Relaxed structures from a DFT study of Mo on Te's site in free-standing monolayer 2H-MoTe2

They can include metastable forms and reference structures, such as a clean host or a free molecule. Learned potentials proposed many of the starting structures, and made any amorphous part.

A slab (Mo37Te71, charge +2), relaxed in r2SCAN+rVV10:
108
Lattice="21.2375 0 0 -10.6187 18.3922 0 0 0 20" pbc="T T F"
Te 3.594 2.027 8.136
Te 17.634 2.025 8.124
Te -1.787 5.177 8.125
Te 1.783 5.166 8.136
Te -8.799 17.321 8.124
Te 8.8 17.324 8.123
Te -3.557 8.197 8.249
Te -7.07 14.279 8.249
Te -0.008 2.039 8.305
Te 7.101 2.048 8.253
Te 10.617 2.045 8.287
Te 14.132 2.048 8.252
Te 5.315 5.112 8.273
Te 8.854 5.112 8.264
Te 12.379 5.112 8.263
Te 15.919 5.113 8.274
Te -0.001 8.186 8.287
Te 3.554 8.192 8.253
Te 7.084 8.178 8.264
Te 10.616 8.173 8.283
Te 14.149 8.178 8.263
Te -5.311 11.239 8.285
Te -1.772 11.246 8.269
Te 1.771 11.245 8.27
Te 5.309 11.239 8.287
Te 8.846 11.23 8.263
Te 12.387 11.23 8.263
Te -3.536 14.301 8.269
Te 0 14.306 8.295
Te 3.535 14.301 8.271
Te 7.069 14.28 8.252
Te 10.617 14.295 8.274
Te -5.301 17.365 8.287
Te -1.765 17.37 8.27
Te 1.764 17.369 8.27
Te 5.301 17.366 8.293
Mo 1.909 3.146 9.941
Mo 19.304 3.159 9.924
Mo 10.618 18.202 9.922
Mo 3.462 0.042 10.007
Mo 17.781 0.048 10.008
Mo 5.289 3.029 10.033
Mo 15.947 3.025 10.032
Mo -0.002 6.045 10.007
Mo -3.499 6.138 10.029
Mo 3.498 6.133 10.033
Mo -8.823 15.359 10.029
Mo 8.822 15.365 10.032
Mo 7.09 0.023 10.063
Mo 14.144 0.025 10.064
Mo 8.836 3.078 10.071
Mo 12.399 3.078 10.071
Mo 7.091 6.138 10.062
Mo 10.617 6.121 10.072
Mo 14.141 6.139 10.06
Mo -1.798 9.196 10.061
Mo 1.795 9.195 10.063
Mo 5.313 9.18 10.071
Mo 8.839 9.2 10.072
Mo 12.394 9.2 10.071
Mo 15.921 9.18 10.069
Mo -0.001 12.243 10.077
Mo 10.616 12.242 10.06
Mo -3.534 12.266 10.074
Mo 3.532 12.266 10.076
Mo 7.095 12.264 10.071
Mo 14.141 12.264 10.069
Mo -5.324 15.303 10.061
Mo -1.787 15.336 10.077
Mo 1.786 15.337 10.078
Mo 5.323 15.303 10.064
Mo -0.001 18.384 10.076
Mo -0.024 2.028 11.059
Te 3.486 2.039 11.841
Te 17.751 2.043 11.842
Te -1.746 5.068 11.836
Te 1.739 5.066 11.84
Te 5.294 5.1 11.816
Te 15.941 5.102 11.81
Te -0.003 8.132 11.808
Te 10.618 14.321 11.809
Te -8.873 17.412 11.837
Te -5.348 17.39 11.808
Te 5.349 17.394 11.806
Te 8.875 17.417 11.842
Te 7.061 2.054 11.863
Te 10.617 2.05 11.86
Te 14.173 2.055 11.864
Te 8.845 5.113 11.874
Te 12.389 5.114 11.874
Te -3.543 8.157 11.862
Te 3.539 8.155 11.863
Te 7.08 8.169 11.874
Te 10.617 8.174 11.862
Te 14.154 8.17 11.872
Te -5.316 11.236 11.858
Te -1.774 11.229 11.874
Te 1.771 11.229 11.875
Te 5.314 11.236 11.86
Te 8.853 11.238 11.874
Te 12.382 11.239 11.873
Te -7.097 14.311 11.862
Te -3.551 14.308 11.874
Te -0.001 14.305 11.86
Te 3.549 14.309 11.877
Te 7.096 14.313 11.864
Te -1.779 17.377 11.875
Te 1.777 17.378 11.876

A slab (Mo37Te71, charge +2), relaxed in r2SCAN+rVV10:
108
Lattice="21.2375 0 0 -10.6187 18.3922 0 0 0 20" pbc="T T F"
Te 0 2.044 8.014
Te 3.567 2.022 8.292
Te 17.674 2.023 8.296
Te -1.763 5.141 8.295
Te 1.763 5.143 8.294
Te 5.316 5.113 8.349
Te 15.922 5.113 8.348
Te 0 8.22 8.33
Te 10.619 14.298 8.349
Te -5.269 17.348 8.33
Te 5.271 17.348 8.33
Te -8.816 17.359 8.293
Te 8.817 17.36 8.294
Te 7.086 2.048 8.371
Te 14.152 2.048 8.371
Te 10.619 2.052 8.38
Te 8.852 5.114 8.382
Te 12.386 5.114 8.382
Te -3.546 8.178 8.371
Te 3.547 8.179 8.371
Te 7.085 8.175 8.383
Te 10.619 8.175 8.382
Te 14.153 8.175 8.382
Te -5.316 11.236 8.38
Te -1.774 11.247 8.378
Te 1.776 11.247 8.378
Te 5.317 11.236 8.381
Te 8.852 11.235 8.383
Te 12.386 11.235 8.382
Te -7.079 14.297 8.371
Te -3.536 14.297 8.378
Te 0.001 14.305 8.378
Te 3.537 14.298 8.378
Te 7.08 14.298 8.372
Te -1.76 17.372 8.377
Te 1.762 17.372 8.378
Mo 0.001 0.176 10.03
Mo -1.614 2.976 10.035
Mo 1.619 2.976 10.029
Mo 5.272 3.073 10.134
Mo 15.965 3.074 10.135
Mo -0.001 6.148 10.093
Mo 3.528 6.096 10.135
Mo 17.71 6.095 10.134
Mo 8.874 15.356 10.135
Mo 12.364 15.356 10.135
Mo -7.064 18.385 10.092
Mo 7.065 18.385 10.094
Mo 7.066 -0.001 10.16
Mo 10.619 0.011 10.177
Mo 14.173 0 10.161
Mo 8.845 3.071 10.176
Mo 12.393 3.071 10.177
Mo 7.067 6.124 10.172
Mo 10.619 6.137 10.183
Mo 14.171 6.124 10.172
Mo -1.761 9.185 10.16
Mo 1.763 9.185 10.16
Mo 5.311 9.19 10.177
Mo 8.854 9.194 10.183
Mo 12.384 9.194 10.183
Mo 15.926 9.191 10.176
Mo -3.549 12.256 10.177
Mo 0 12.261 10.175
Mo 3.55 12.257 10.178
Mo 7.086 12.263 10.177
Mo 10.619 12.277 10.172
Mo 14.152 12.264 10.176
Mo -5.315 15.34 10.16
Mo -1.77 15.328 10.175
Mo 1.771 15.328 10.175
Mo 5.316 15.34 10.161
Mo 0.008 2.041 11.626
Te 3.435 2.029 11.877
Te 17.802 2.03 11.878
Te 7.043 2.05 11.948
Te 14.195 2.051 11.949
Te -1.705 5.027 11.878
Te 1.705 5.025 11.876
Te -3.527 8.14 11.948
Te 3.527 8.139 11.949
Te 0 8.154 11.948
Te -7.103 14.334 11.949
Te 7.104 14.334 11.949
Te -5.326 17.381 11.947
Te 5.327 17.381 11.949
Te -8.887 17.469 11.877
Te 8.89 17.47 11.877
Te 10.619 2.051 11.976
Te 5.286 5.096 11.955
Te 8.842 5.111 11.975
Te 12.396 5.111 11.974
Te 15.952 5.096 11.956
Te 7.077 8.167 11.975
Te 10.619 8.175 11.986
Te 14.161 8.168 11.975
Te -5.315 11.236 11.976
Te -1.772 11.229 11.965
Te 1.772 11.229 11.966
Te 5.316 11.236 11.976
Te 8.854 11.246 11.975
Te 12.384 11.246 11.975
Te -3.55 14.309 11.965
Te 0 14.305 11.973
Te 3.551 14.309 11.966
Te 10.619 14.333 11.956
Te -1.777 17.378 11.966
Te 1.778 17.379 11.966

A slab (Mo37Te71), relaxed in r2SCAN+rVV10:
108
Lattice="21.2375 0 0 -10.6187 18.3922 0 0 0 20" pbc="T T F"
Te 3.741 1.983 8.067
Te 17.493 1.981 8.063
Te -1.796 5.163 8.224
Te 1.802 5.169 8.218
Te 7.167 2.021 8.254
Te 10.619 2.024 8.285
Te 14.071 2.02 8.255
Te 5.35 5.12 8.282
Te 8.869 5.13 8.298
Te 12.371 5.13 8.298
Te 15.89 5.118 8.283
Te -3.563 8.163 8.342
Te 0.001 8.161 8.32
Te 3.566 8.167 8.342
Te 7.096 8.211 8.325
Te 10.62 8.22 8.332
Te 14.145 8.21 8.327
Te -1.775 11.204 8.349
Te 1.776 11.206 8.348
Te 8.859 11.287 8.349
Te 12.38 11.287 8.349
Te -7.09 14.329 8.33
Te -3.534 14.272 8.327
Te 0 14.258 8.331
Te 3.534 14.272 8.327
Te 7.091 14.33 8.329
Te -5.273 17.336 8.297
Te -1.75 17.326 8.292
Te 1.749 17.326 8.291
Te 5.272 17.335 8.296
Te -8.861 17.44 8.296
Te 8.861 17.441 8.298
Te 0.001 2.175 8.356
Te -5.324 11.25 8.352
Te 5.325 11.252 8.351
Te 10.619 14.377 8.36
Mo 19.121 3.038 9.893
Mo 2.112 3.051 9.892
Mo 3.584 0.076 10.034
Mo 17.65 0.077 10.034
Mo 5.382 3.032 10.024
Mo 15.857 3.031 10.024
Mo 0.002 0.13 10.085
Mo 8.874 3.067 10.081
Mo 12.363 3.067 10.081
Mo 0.007 6.112 10.094
Mo 3.556 6.075 10.086
Mo 7.102 6.146 10.094
Mo 14.138 6.144 10.095
Mo 17.682 6.072 10.087
Mo 10.62 6.154 10.103
Mo -1.764 9.145 10.135
Mo 1.766 9.149 10.134
Mo 5.327 9.199 10.136
Mo 8.852 9.23 10.133
Mo 12.387 9.231 10.134
Mo 15.914 9.197 10.137
Mo -3.538 12.244 10.14
Mo 0.001 12.222 10.138
Mo 3.538 12.244 10.139
Mo -7.088 12.298 10.144
Mo 7.089 12.3 10.143
Mo 10.62 12.315 10.146
Mo -5.3 15.312 10.114
Mo -1.766 15.303 10.115
Mo 1.765 15.304 10.115
Mo 5.3 15.311 10.114
Mo -8.824 15.418 10.118
Mo 8.824 15.418 10.118
Mo -3.498 18.387 10.073
Mo 0 18.37 10.089
Mo 3.497 18.385 10.073
Mo -0.003 2.761 11.06
Te 3.614 2.049 11.863
Te 7.113 2.036 11.866
Te 10.619 2.031 11.882
Te 14.124 2.035 11.865
Te 17.621 2.045 11.867
Te -1.747 4.976 11.866
Te 1.755 4.98 11.871
Te 5.348 5.062 11.853
Te 8.862 5.108 11.887
Te 12.377 5.108 11.888
Te 15.892 5.06 11.854
Te -3.553 8.111 11.904
Te 0.002 8.116 11.929
Te 3.555 8.114 11.903
Te 7.095 8.172 11.92
Te 10.62 8.19 11.916
Te 14.145 8.171 11.92
Te -5.32 11.245 11.932
Te -1.773 11.198 11.929
Te 1.775 11.199 11.93
Te 5.322 11.246 11.932
Te 8.856 11.278 11.936
Te 12.383 11.278 11.937
Te -3.536 14.301 11.921
Te 0 14.283 11.915
Te 3.536 14.301 11.92
Te -7.087 14.363 11.928
Te 7.088 14.364 11.928
Te 10.619 14.409 11.906
Te -5.301 17.397 11.852
Te -1.763 17.36 11.892
Te 1.762 17.36 11.893
Te 5.3 17.395 11.852
Te -8.85 17.549 11.875
Te 8.85 17.549 11.873

A slab (Mo37Te71, net moment 2 μB), relaxed in r2SCAN+rVV10:
108
Lattice="21.2375 0 0 -10.6187 18.3922 0 0 0 20" pbc="T T F"
Te -1.79 5.274 8.086
Te -8.715 17.271 8.085
Te 17.646 2.03 8.168
Te -3.55 8.243 8.247
Te -7.024 14.262 8.245
Te 8.811 17.335 8.168
Te -0.092 1.991 8.275
Te 3.489 2.04 8.262
Te 7.061 2.051 8.312
Te 10.61 2.052 8.333
Te 14.156 2.061 8.311
Te 1.742 5.068 8.263
Te 5.275 5.09 8.331
Te 8.824 5.102 8.324
Te 12.367 5.107 8.303
Te 15.922 5.124 8.28
Te 0.019 8.211 8.29
Te 3.537 8.155 8.312
Te 7.061 8.156 8.324
Te 10.598 8.163 8.315
Te 14.146 8.18 8.283
Te 5.312 11.229 8.333
Te 8.837 11.223 8.302
Te 12.387 11.227 8.282
Te -5.29 11.251 8.28
Te -1.742 11.272 8.281
Te 1.795 11.256 8.309
Te -3.497 14.313 8.28
Te 0.034 14.325 8.319
Te 3.565 14.316 8.322
Te 7.093 14.295 8.311
Te 10.628 14.293 8.278
Te -5.267 17.368 8.288
Te -1.743 17.384 8.308
Te 1.792 17.387 8.322
Te 5.324 17.379 8.319
Mo 19.31 3.279 9.886
Mo 10.727 18.15 9.885
Mo -0.035 6.113 10.026
Mo -3.52 6.193 10.018
Mo -8.785 15.313 10.016
Mo -7.111 18.37 10.025
Mo 7.099 0.009 10.097
Mo 10.636 0.003 10.118
Mo 14.184 0.024 10.111
Mo 17.76 0.037 10.066
Mo 1.667 3.006 10.061
Mo 5.252 3.027 10.097
Mo 8.823 3.066 10.12
Mo 12.395 3.08 10.113
Mo 15.981 3.065 10.063
Mo 3.477 6.101 10.097
Mo 7.056 6.118 10.122
Mo 10.606 6.12 10.111
Mo 14.146 6.14 10.078
Mo -5.311 9.209 10.07
Mo -1.78 9.227 10.065
Mo 1.787 9.209 10.098
Mo 5.297 9.174 10.121
Mo 8.833 9.191 10.111
Mo 12.385 9.195 10.087
Mo 10.62 12.248 10.077
Mo -7.069 12.254 10.069
Mo -3.516 12.275 10.079
Mo 0.019 12.269 10.1
Mo 3.551 12.275 10.118
Mo 7.095 12.26 10.112
Mo -5.287 15.303 10.064
Mo -1.753 15.339 10.1
Mo 1.804 15.347 10.117
Mo 5.343 15.338 10.111
Mo 8.875 15.373 10.062
Mo -0.488 1.761 11.201
Te -1.778 5.134 11.834
Te 15.964 5.138 11.83
Te -0.013 8.159 11.838
Te 10.662 14.323 11.829
Te -8.83 17.351 11.833
Te -5.328 17.367 11.837
Te 3.406 1.991 11.867
Te 7.034 2.037 11.904
Te 10.618 2.054 11.905
Te 14.207 2.079 11.888
Te 17.819 2.079 11.873
Te 1.658 5.019 11.868
Te 5.252 5.076 11.889
Te 8.831 5.105 11.915
Te 12.397 5.122 11.901
Te 3.512 8.139 11.905
Te -3.539 8.192 11.857
Te 7.067 8.162 11.915
Te 10.618 8.175 11.893
Te 14.164 8.181 11.874
Te -5.298 11.247 11.866
Te -1.761 11.247 11.882
Te 1.777 11.242 11.904
Te 5.318 11.235 11.905
Te 8.865 11.242 11.9
Te 12.397 11.242 11.874
Te -7.063 14.298 11.856
Te -3.529 14.309 11.882
Te 0.018 14.316 11.894
Te 3.573 14.322 11.912
Te 7.135 14.331 11.887
Te -1.764 17.376 11.904
Te 1.8 17.391 11.913
Te 5.37 17.406 11.879
Te 8.94 17.459 11.872

A slab (Mo37Te71, charge +1, net moment 1 μB), relaxed in r2SCAN+rVV10:
108
Lattice="21.2375 0 0 -10.6187 18.3922 0 0 0 20" pbc="T T F"
Te 3.58 2.028 8.144
Te 17.651 2.027 8.137
Te -1.779 5.16 8.138
Te 1.776 5.153 8.144
Te -8.81 17.337 8.136
Te 8.81 17.338 8.136
Te -0.005 2.04 8.218
Te -3.552 8.188 8.248
Te -7.074 14.288 8.248
Te 7.072 14.288 8.25
Te 7.092 2.047 8.252
Te 10.617 2.044 8.279
Te 14.141 2.047 8.251
Te 5.308 5.108 8.265
Te 8.851 5.11 8.263
Te 12.382 5.11 8.262
Te 15.925 5.108 8.264
Te -0.001 8.186 8.269
Te 3.549 8.185 8.252
Te 7.081 8.175 8.263
Te 10.616 8.173 8.277
Te 14.152 8.176 8.261
Te -5.311 11.239 8.276
Te -1.772 11.245 8.263
Te 1.77 11.244 8.264
Te 5.308 11.238 8.279
Te 8.846 11.234 8.261
Te 12.387 11.234 8.261
Te -3.537 14.301 8.263
Te -0.001 14.305 8.283
Te 3.535 14.301 8.264
Te 10.616 14.303 8.264
Te -5.3 17.364 8.27
Te -1.766 17.369 8.264
Te 1.764 17.369 8.264
Te 5.299 17.365 8.273
Mo 1.854 3.114 9.94
Mo 19.368 3.122 9.931
Mo 10.618 18.275 9.929
Mo 3.481 0.032 10
Mo 17.758 0.035 10.001
Mo 5.285 3.036 10.029
Mo 15.95 3.033 10.027
Mo -3.505 6.129 10.026
Mo -0.002 6.067 10.001
Mo 3.502 6.125 10.029
Mo -8.833 15.359 10.025
Mo 8.83 15.362 10.026
Mo 7.085 0.015 10.055
Mo 14.148 0.017 10.055
Mo 8.837 3.073 10.064
Mo 12.397 3.073 10.064
Mo 7.083 6.133 10.057
Mo 10.617 6.123 10.066
Mo 14.149 6.134 10.055
Mo -1.789 9.195 10.053
Mo 1.786 9.195 10.054
Mo 5.31 9.183 10.064
Mo 8.841 9.199 10.066
Mo 12.393 9.199 10.065
Mo 15.925 9.183 10.062
Mo -0.001 12.248 10.067
Mo -3.535 12.264 10.066
Mo 3.532 12.265 10.067
Mo 7.09 12.265 10.063
Mo 10.616 12.252 10.055
Mo 14.145 12.265 10.061
Mo -5.321 15.31 10.053
Mo -1.783 15.333 10.067
Mo 1.78 15.333 10.068
Mo 5.318 15.31 10.054
Mo -0.001 18.385 10.068
Mo -0.014 2.032 11.224
Te 3.473 2.037 11.83
Te 17.761 2.04 11.83
Te -1.738 5.059 11.826
Te 1.731 5.056 11.829
Te 5.288 5.097 11.818
Te 15.947 5.097 11.813
Te -0.002 8.134 11.808
Te -7.098 14.318 11.85
Te 10.617 14.327 11.812
Te -8.877 17.423 11.826
Te -5.346 17.389 11.807
Te 5.345 17.391 11.805
Te 8.877 17.427 11.829
Te 10.617 2.047 11.853
Te 7.055 2.051 11.852
Te 14.179 2.052 11.852
Te 8.842 5.11 11.864
Te 12.392 5.111 11.864
Te -3.538 8.152 11.85
Te 3.533 8.15 11.852
Te 7.077 8.168 11.864
Te 10.617 8.174 11.856
Te 14.158 8.169 11.862
Te -5.315 11.237 11.852
Te -1.773 11.229 11.862
Te 1.769 11.229 11.863
Te 5.312 11.237 11.853
Te 8.852 11.242 11.863
Te 12.383 11.242 11.862
Te -3.551 14.308 11.862
Te -0.001 14.305 11.853
Te 3.548 14.309 11.864
Te 7.096 14.319 11.851
Te -1.78 17.376 11.864
Te 1.777 17.376 11.864

A slab (Mo37Te71, charge +1, net moment 1 μB), relaxed in r2SCAN+rVV10:
108
Lattice="21.2375 0 0 -10.6187 18.3922 0 0 0 20" pbc="T T F"
Te -1.802 5.299 8.07
Te -8.707 17.25 8.076
Te 17.618 2.023 8.159
Te -3.562 8.255 8.244
Te -7.022 14.247 8.244
Te 8.792 17.309 8.157
Te -0.102 1.987 8.345
Te 3.489 2.039 8.277
Te 7.059 2.051 8.325
Te 10.603 2.051 8.34
Te 14.147 2.066 8.321
Te 1.741 5.07 8.276
Te 5.274 5.088 8.34
Te 8.818 5.1 8.335
Te 12.355 5.105 8.309
Te 15.906 5.133 8.275
Te 0.016 8.213 8.298
Te 3.536 8.153 8.324
Te 7.056 8.151 8.335
Te 10.589 8.156 8.32
Te 14.135 8.179 8.286
Te -5.296 11.248 8.28
Te 5.308 11.222 8.34
Te 8.829 11.212 8.309
Te 12.381 11.216 8.286
Te -1.746 11.272 8.287
Te 1.792 11.254 8.319
Te -3.501 14.311 8.288
Te 0.03 14.323 8.326
Te 3.561 14.31 8.332
Te 7.092 14.282 8.322
Te 10.628 14.273 8.276
Te -5.271 17.366 8.3
Te -1.748 17.384 8.319
Te 1.786 17.388 8.333
Te 5.306 17.367 8.308
Mo 19.262 3.322 9.866
Mo 10.73 18.09 9.871
Mo -0.048 6.106 10.033
Mo -3.535 6.201 10.015
Mo -8.787 15.295 10.016
Mo -7.128 18.365 10.035
Mo 7.091 0.007 10.11
Mo 10.63 0.007 10.13
Mo 14.192 0.022 10.116
Mo 17.737 0.017 10.054
Mo 1.685 3.018 10.09
Mo 5.248 3.028 10.111
Mo 8.821 3.064 10.134
Mo 12.384 3.08 10.123
Mo 15.98 3.08 10.066
Mo 3.477 6.097 10.111
Mo 7.05 6.114 10.135
Mo 10.599 6.119 10.122
Mo 14.137 6.138 10.083
Mo -1.789 9.222 10.069
Mo 1.782 9.204 10.11
Mo 5.294 9.172 10.133
Mo 8.829 9.184 10.122
Mo 12.375 9.188 10.093
Mo 15.917 9.209 10.073
Mo 7.09 12.249 10.123
Mo 10.614 12.238 10.083
Mo 14.164 12.246 10.073
Mo -3.524 12.271 10.084
Mo 0.015 12.268 10.109
Mo 3.551 12.268 10.129
Mo -5.298 15.298 10.07
Mo -1.757 15.337 10.109
Mo 1.8 15.344 10.126
Mo 5.344 15.344 10.116
Mo 8.886 15.363 10.067
Mo -0.496 1.762 11.06
Te -1.802 5.146 11.837
Te 15.955 5.147 11.833
Te -0.022 8.159 11.846
Te 10.664 14.307 11.834
Te -8.837 17.324 11.837
Te -5.336 17.36 11.847
Te 3.412 1.983 11.886
Te 7.033 2.035 11.918
Te 10.614 2.053 11.921
Te 14.206 2.082 11.89
Te 17.824 2.068 11.856
Te 1.653 5.032 11.885
Te 5.251 5.076 11.908
Te 8.828 5.103 11.93
Te 12.39 5.122 11.912
Te 3.508 8.139 11.918
Te -3.551 8.196 11.863
Te 7.063 8.158 11.929
Te 10.613 8.17 11.907
Te 14.155 8.18 11.88
Te -5.304 11.243 11.874
Te -1.768 11.244 11.888
Te 1.772 11.241 11.915
Te 5.314 11.23 11.921
Te 8.861 11.233 11.912
Te 12.392 11.233 11.88
Te -7.067 14.285 11.864
Te -3.536 14.305 11.888
Te 0.014 14.314 11.905
Te 3.573 14.32 11.919
Te 7.135 14.325 11.89
Te -1.768 17.373 11.915
Te 1.8 17.392 11.919
Te 5.365 17.402 11.893
Te 8.931 17.462 11.861

A slab (Mo37Te71, charge +2), relaxed in HSE06:
108
Lattice="21.0747 0 0 -10.5374 18.2512 0 0 0 20" pbc="T T F"
Te 0 2.027 8.029
Te 3.534 2.004 8.307
Te 17.541 2.004 8.305
Te -1.748 5.098 8.301
Te 1.748 5.098 8.303
Te 15.801 5.071 8.347
Te 0.001 8.156 8.327
Te -8.751 17.231 8.308
Te -5.231 17.216 8.334
Te 5.23 17.215 8.335
Te 8.751 17.23 8.308
Te 7.027 2.032 8.378
Te 10.536 2.035 8.381
Te 14.047 2.031 8.376
Te 5.273 5.071 8.351
Te 8.782 5.073 8.384
Te 12.29 5.073 8.382
Te -3.518 8.112 8.37
Te 3.519 8.111 8.374
Te 7.029 8.111 8.383
Te 10.536 8.112 8.379
Te 14.044 8.111 8.379
Te -5.277 11.151 8.376
Te -1.761 11.161 8.375
Te 1.762 11.161 8.377
Te 5.276 11.151 8.38
Te 8.783 11.151 8.385
Te 12.289 11.152 8.383
Te -7.029 14.193 8.377
Te -3.51 14.19 8.379
Te 0 14.197 8.375
Te 3.51 14.189 8.381
Te 7.028 14.192 8.379
Te 10.537 14.193 8.354
Te -1.749 17.239 8.381
Te 1.748 17.239 8.381
Mo 0 0.184 10.041
Mo -1.597 2.95 10.038
Mo 1.597 2.95 10.038
Mo 5.228 3.053 10.136
Mo 15.845 3.053 10.133
Mo 3.502 6.044 10.133
Mo 17.572 6.044 10.129
Mo -0.001 6.105 10.091
Mo -1.746 9.114 10.15
Mo 8.81 15.239 10.139
Mo 12.264 15.239 10.138
Mo -7.006 18.241 10.098
Mo 7.006 18.241 10.097
Mo 10.537 0.012 10.172
Mo 8.777 3.046 10.172
Mo 12.297 3.046 10.17
Mo 7.01 6.075 10.166
Mo 10.537 6.091 10.174
Mo 14.064 6.075 10.163
Mo 1.745 9.114 10.152
Mo 5.27 9.121 10.17
Mo 8.787 9.123 10.175
Mo 12.287 9.123 10.172
Mo 15.804 9.121 10.165
Mo -3.523 12.161 10.167
Mo 0 12.169 10.165
Mo 3.523 12.162 10.17
Mo 7.03 12.169 10.172
Mo 10.537 12.185 10.168
Mo 14.045 12.169 10.169
Mo -5.274 15.225 10.157
Mo -1.755 15.209 10.168
Mo 1.755 15.208 10.169
Mo 5.273 15.225 10.159
Mo -3.528 18.248 10.158
Mo 3.528 18.248 10.158
Mo 0 2.029 11.642
Te 3.411 2.011 11.875
Te 6.989 2.035 11.938
Te 14.085 2.035 11.936
Te 17.663 2.012 11.873
Te -1.691 4.993 11.869
Te 1.689 4.992 11.87
Te 5.247 5.059 11.95
Te 15.827 5.06 11.946
Te -3.5 8.078 11.93
Te -0.001 8.098 11.936
Te 3.498 8.078 11.934
Te -1.759 11.143 11.947
Te 1.757 11.144 11.949
Te -7.047 14.222 11.937
Te 7.047 14.223 11.939
Te -5.281 17.244 11.943
Te 5.28 17.245 11.944
Te -8.816 17.334 11.876
Te 8.816 17.335 11.876
Te 10.538 2.036 11.964
Te 8.775 5.072 11.96
Te 12.301 5.073 11.958
Te 7.022 8.105 11.96
Te 10.538 8.112 11.971
Te 14.053 8.105 11.956
Te -5.274 11.149 11.959
Te 5.274 11.149 11.963
Te 8.786 11.158 11.961
Te 12.29 11.158 11.959
Te -3.521 14.196 11.95
Te -0.001 14.194 11.959
Te 3.52 14.197 11.953
Te 10.538 14.219 11.952
Te -1.763 17.243 11.953
Te 1.762 17.243 11.953

A slab (Mo37Te71, charge +1, net moment 1 μB), relaxed in HSE06:
108
Lattice="21.0747 0 0 -10.5374 18.2512 0 0 0 20" pbc="T T F"
Te -1.79 5.256 8.081
Te -8.64 17.116 8.084
Te 17.481 2.006 8.172
Te -3.534 8.193 8.248
Te -6.967 14.138 8.249
Te 8.722 17.176 8.171
Te 3.462 2.025 8.281
Te 7.003 2.035 8.329
Te 10.52 2.035 8.345
Te 14.039 2.05 8.328
Te 1.728 5.029 8.281
Te 5.232 5.049 8.348
Te 8.749 5.061 8.338
Te 12.259 5.065 8.313
Te 15.784 5.093 8.284
Te 0.015 8.145 8.308
Te 3.507 8.089 8.329
Te 7.001 8.088 8.338
Te 10.506 8.094 8.323
Te 14.025 8.116 8.29
Te 5.266 11.135 8.345
Te 8.76 11.126 8.313
Te 12.285 11.131 8.29
Te -5.255 11.162 8.285
Te -1.732 11.186 8.29
Te 1.778 11.167 8.323
Te -3.474 14.201 8.291
Te 0.03 14.213 8.33
Te 3.534 14.201 8.337
Te 7.037 14.174 8.328
Te 10.546 14.164 8.284
Te -5.233 17.234 8.308
Te 5.264 17.234 8.314
Te -1.734 17.25 8.323
Te 1.772 17.254 8.337
Te -0.101 1.97 8.37
Mo 19.112 3.298 9.877
Mo 10.651 17.947 9.88
Mo -0.046 6.052 10.036
Mo -3.511 6.159 10.016
Mo -8.717 15.174 10.017
Mo -7.076 18.228 10.036
Mo 7.039 0.008 10.107
Mo 10.549 0.005 10.126
Mo 14.083 0.02 10.116
Mo 17.595 0.016 10.058
Mo 1.681 2.999 10.09
Mo 5.207 3.004 10.111
Mo 8.751 3.042 10.13
Mo 12.288 3.057 10.12
Mo 15.855 3.058 10.068
Mo 3.448 6.05 10.111
Mo 6.997 6.068 10.132
Mo 10.516 6.072 10.117
Mo 14.027 6.091 10.08
Mo 1.769 9.134 10.107
Mo 5.253 9.099 10.13
Mo 8.76 9.113 10.118
Mo 12.279 9.117 10.089
Mo 15.795 9.139 10.07
Mo -1.778 9.154 10.067
Mo 10.532 12.144 10.08
Mo -3.496 12.178 10.081
Mo 0.015 12.173 10.106
Mo 3.522 12.175 10.126
Mo 7.035 12.155 10.12
Mo 14.055 12.152 10.07
Mo -5.256 15.178 10.068
Mo -1.745 15.22 10.106
Mo 1.786 15.227 10.124
Mo 5.301 15.227 10.116
Mo 8.819 15.242 10.068
Mo -0.499 1.742 11.07
Te -1.794 5.115 11.835
Te 15.83 5.111 11.826
Te -0.023 8.096 11.835
Te 10.585 14.195 11.827
Te -8.763 17.183 11.836
Te -5.295 17.226 11.835
Te 3.39 1.968 11.882
Te 6.98 2.018 11.909
Te 10.531 2.037 11.91
Te 17.68 2.05 11.858
Te 14.093 2.066 11.882
Te 1.642 4.995 11.882
Te 5.212 5.037 11.898
Te 8.76 5.064 11.919
Te 12.293 5.083 11.902
Te -3.525 8.138 11.855
Te 3.481 8.078 11.909
Te 7.009 8.096 11.919
Te 10.531 8.108 11.895
Te 14.045 8.118 11.869
Te 5.272 11.143 11.91
Te 8.792 11.146 11.902
Te 12.297 11.146 11.869
Te -5.264 11.157 11.862
Te -1.755 11.159 11.879
Te 1.758 11.155 11.906
Te -7.009 14.172 11.856
Te -3.507 14.195 11.879
Te 0.013 14.204 11.894
Te 3.543 14.209 11.91
Te 7.078 14.213 11.882
Te -1.754 17.239 11.906
Te 1.784 17.258 11.91
Te 5.319 17.266 11.888
Te 8.858 17.324 11.86
